Relaxed crystal structures

SrAl2S4 (Fdd2), relaxed in r2SCAN:
{"group": "Fdd2", "cell": {"a": 6.029, "b": 10.278, "c": 21.31}, "sites": [["Sr", "8a", 0, 0, 0.375], ["Al", "16b", 0.124, 0.1241, 0.0005], ["S", "8a", 0, 0, 0.0804], ["S", "8a", 0, 0, 0.9198], ["S", "16b", 0.4922, 0.1669, -0.0004]]}

BaAl2S4 (Fdd2), relaxed in r2SCAN:
{"group": "Fdd2", "cell": {"a": 6.178, "b": 10.323, "c": 22.503}, "sites": [["Ba", "8a", 0, 0, 0.375], ["Al", "16b", 0.1256, 0.1239, 0.0002], ["S", "8a", 0, 0, 0.0756], ["S", "8a", 0, 0, 0.9241], ["S", "16b", 0.4854, 0.1675, -0.0001]]}

BaB2S4 (Cc), relaxed in r2SCAN:
{"group": "Cc", "cell": {"a": 7.704, "b": 14.97, "c": 6.094, "beta": 112.22}, "sites": [["Ba", "4a", 0.846, 0.1742, 0.64], ["B", "4a", 0.2005, -0.0083, 0.3505], ["B", "4a", 0.3865, 0.1565, 0.658], ["S", "4a", 0.0374, 0.005, 0.0202], ["S", "4a", 0.4076, 0.0764, 0.4467], ["S", "4a", 0.2929, 0.8691, 0.382], ["S", "4a", 0.4863, 0.2661, 0.682]]}

MgAl2S4 (Pc), relaxed in r2SCAN:
{"group": "Pn", "cell": {"a": 7.788, "b": 6.474, "c": 6.173, "beta": 89.8}, "sites": [["Mg", "2a", 0.25, 0.3331, 0], ["Al", "2a", 0.4974, 0.825, 0.0022], ["Al", "2a", 0.7455, 0.323, 0.0052], ["S", "2a", 0.0124, 0.8467, 0.3794], ["S", "2a", 0.4842, 0.8246, 0.3682], ["S", "2a", 0.2387, 0.342, 0.3997], ["S", "2a", 0.7521, 0.3089, 0.3717]]}

BeAl2S4 (Pc), relaxed in r2SCAN:
{"group": "Pn", "cell": {"a": 7.225, "b": 6.311, "c": 5.949, "beta": 90.04}, "sites": [["Be", "2a", 0.25, 0.3365, 0], ["Al", "2a", 0.4988, 0.8293, -0.0024], ["Al", "2a", 0.7481, 0.3413, -0.0011], ["S", "2a", 0.9894, 0.8306, 0.3786], ["S", "2a", 0.5092, 0.8216, 0.3785], ["S", "2a", 0.2534, 0.3274, 0.3582], ["S", "2a", 0.7458, 0.3472, 0.3805]]}

Sr2SiS4 (Ama2), relaxed in r2SCAN:
{"group": "Ama2", "cell": {"a": 9.781, "b": 10.203, "c": 7.114}, "sites": [["Sr", "4a", 0, 0, 0.055], ["Sr", "4b", 0.25, 0.1847, 0.5022], ["Si", "4b", 0.25, 0.2738, 0.0169], ["S", "8c", 0.0713, 0.2827, 0.1879], ["S", "4b", 0.25, 0.0882, 0.8775], ["S", "4b", 0.25, 0.4213, 0.8013]]}

Mg2SiS4 (Pc), relaxed in r2SCAN:
{"group": "Pn", "cell": {"a": 7.503, "b": 6.753, "c": 6.186, "beta": 90.59}, "sites": [["Si", "2a", 0.25, 0.3275, 0], ["Mg", "2a", 0.4951, 0.8359, -0.0061], ["Mg", "2a", 0.7485, 0.3575, -0.007], ["S", "2a", 0.9759, 0.82, 0.3679], ["S", "2a", 0.519, 0.8311, 0.3924], ["S", "2a", 0.2641, 0.3094, 0.3436], ["S", "2a", 0.7388, 0.3726, 0.3933]]}
